Relaxed crystal structures

Ba3GaSb3 (Pnma), relaxed in r2SCAN+rVV10:
{"group": "Pnma", "cell": {"a": 14.14, "b": 21.174, "c": 7.159}, "sites": [["Ba", "4c", 0.0165, 0.25, 0.1761], ["Ba", "4c", 0.2347, 0.25, 0.6996], ["Ba", "8d", 0.0094, 0.0768, 0.7709], ["Ba", "8d", 0.2378, 0.0768, 0.3049], ["Ga", "8d", 0.1264, 0.6634, 0.5153], ["Sb", "4c", 0.2681, 0.25, 0.209], ["Sb", "4c", 0.481, 0.25, 0.8196], ["Sb", "8d", 0.0126, 0.5897, 0.7305], ["Sb", "8d", 0.241, 0.5898, 0.3014]]}

Ca3AlSb3 (Cmce), relaxed in r2SCAN+rVV10:
{"group": "Cmce", "cell": {"a": 19.657, "b": 6.636, "c": 12.953}, "sites": [["Ca", "8f", 0, 0.3079, 0.8549], ["Ca", "16g", 0.1771, 0.3001, 0.1292], ["Al", "8d", 0.087, 0, 0], ["Sb", "8f", 0, 0.2221, 0.1125], ["Sb", "16g", 0.162, 0.2226, 0.8747]]}

Ca3InAs3 (Pnma), relaxed in r2SCAN+rVV10:
{"group": "Pnma", "cell": {"a": 12.275, "b": 4.254, "c": 13.71}, "sites": [["Ca", "4c", 0.2694, 0.25, 0.2872], ["Ca", "4c", 0.562, 0.25, 0.3948], ["Ca", "4c", 0.3448, 0.25, 1.0038], ["In", "4c", 0.5547, 0.25, 0.8001], ["As", "4c", 0.6079, 0.25, 0.6103], ["As", "4c", 0.758, 0.25, 0.8737], ["As", "4c", 0.0506, 0.25, 0.3667]]}

Ca3GaAs3 (Pnma), relaxed in r2SCAN+rVV10:
{"group": "Pnma", "cell": {"a": 12.154, "b": 4.18, "c": 13.343}, "sites": [["Ca", "4c", 0.2728, 0.25, 0.2844], ["Ca", "4c", 0.5641, 0.25, 0.3914], ["Ca", "4c", 0.3521, 0.25, 0.9982], ["Ga", "4c", 0.5631, 0.25, 0.7978], ["As", "4c", 0.6068, 0.25, 0.613], ["As", "4c", 0.7496, 0.25, 0.878], ["As", "4c", 0.0417, 0.25, 0.3509]]}

Ca3AlSb3 (Pnma), relaxed in r2SCAN+rVV10:
{"group": "Pnma", "cell": {"a": 13.004, "b": 19.69, "c": 6.599}, "sites": [["Ca", "4c", 0.0175, 0.25, 0.1798], ["Ca", "4c", 0.2331, 0.25, 0.6968], ["Ca", "8d", 0.0117, 0.073, 0.7754], ["Ca", "8d", 0.2388, 0.073, 0.3001], ["Al", "8d", 0.1253, 0.6631, 0.5106], ["Sb", "4c", 0.2584, 0.25, 0.2244], ["Sb", "4c", 0.4903, 0.25, 0.7938], ["Sb", "8d", 0.0043, 0.5879, 0.7415], ["Sb", "8d", 0.2446, 0.5873, 0.2795]]}

Sr3AlSb3 (Pnma), relaxed in r2SCAN+rVV10:
{"group": "Pnma", "cell": {"a": 13.492, "b": 4.671, "c": 14.791}, "sites": [["Sr", "4c", 0.2727, 0.25, 0.2809], ["Sr", "4c", 0.5651, 0.25, 0.3917], ["Sr", "4c", 0.355, 0.25, 0.9921], ["Al", "4c", 0.5675, 0.25, 0.7961], ["Sb", "4c", 0.608, 0.25, 0.6143], ["Sb", "4c", 0.7467, 0.25, 0.8809], ["Sb", "4c", 0.0346, 0.25, 0.3451]]}

Ca3InSb3 (Pnma), relaxed in r2SCAN:
{"group": "Pnma", "cell": {"a": 13.092, "b": 4.568, "c": 14.523}, "sites": [["Ca", "4c", 0.2714, 0.25, 0.2821], ["Ca", "4c", 0.5564, 0.25, 0.3877], ["Ca", "4c", 0.3444, 0.25, 0.0019], ["In", "4c", 0.5626, 0.25, 0.799], ["Sb", "4c", 0.6143, 0.25, 0.6061], ["Sb", "4c", 0.7635, 0.25, 0.8789], ["Sb", "4c", 0.0488, 0.25, 0.361]]}

Ca3InSb3 (Pnma), relaxed in r2SCAN+rVV10:
{"group": "Pnma", "cell": {"a": 13.024, "b": 4.551, "c": 14.416}, "sites": [["Ca", "4c", 0.2714, 0.25, 0.2819], ["Ca", "4c", 0.556, 0.25, 0.3872], ["Ca", "4c", 0.3445, 0.25, 0.0014], ["In", "4c", 0.5627, 0.25, 0.7993], ["Sb", "4c", 0.6148, 0.25, 0.6055], ["Sb", "4c", 0.7645, 0.25, 0.8793], ["Sb", "4c", 0.0489, 0.25, 0.3617]]}

Sr3GaN3 (P63/m), relaxed in r2SCAN+rVV10:
{"group": "P6_3/m", "cell": {"a": 7.536, "c": 5.389}, "sites": [["Sr", "6h", 0.3578, 0.2848, 0.25], ["Ga", "2c", "1/3", "2/3", 0.25], ["N", "6h", 0.0946, 0.4018, 0.25]]}

Ca3GaAs3 (Cmce), relaxed in r2SCAN+rVV10:
{"group": "Cmce", "cell": {"a": 18.437, "b": 6.251, "c": 12.083}, "sites": [["Ca", "8f", 0, 0.3157, 0.8541], ["Ca", "16g", 0.1777, 0.3061, 0.1301], ["Ga", "8d", 0.0883, 0, 0], ["As", "8f", 0, 0.2153, 0.1101], ["As", "16g", 0.1616, 0.2211, 0.8756]]}
